Relaxed crystal structures

Sr3Zn (P4/mmm), no spin, relaxed in r2SCAN+rVV10:
{"group": "P4/mmm", "cell": {"a": 3.977, "c": 10.388}, "sites": [["Sr", "1a", 0, 0, 0], ["Sr", "2h", 0.5, 0.5, 0.3217], ["Zn", "1b", 0, 0, 0.5]]}

Sr3GdAl8 (R3m), relaxed in r2SCAN+rVV10:
{"group": "R3m", "cell": {"a": 5.756, "c": 28.12}, "sites": [["Sr", "3a", 0, 0, 0], ["Sr", "3a", 0, 0, 0.1246], ["Sr", "3a", 0, 0, 0.4993], ["Gd", "3a", 0, 0, 0.6246], ["Al", "3a", 0, 0, 0.3119], ["Al", "3a", 0, 0, 0.8119], ["Al", "9b", 0.166, 0.834, 0.8975], ["Al", "9b", 0.1682, 0.8318, 0.3934]]}

SrGdBi (I4/mmm), relaxed in PBEsol:
{"group": "I4/mmm", "cell": {"a": 4.753, "c": 17.777}, "sites": [["Sr", "4e", 0, 0, 0.1748], ["Gd", "4c", 0, 0.5, 0], ["Bi", "4e", 0, 0, 0.3698]]}
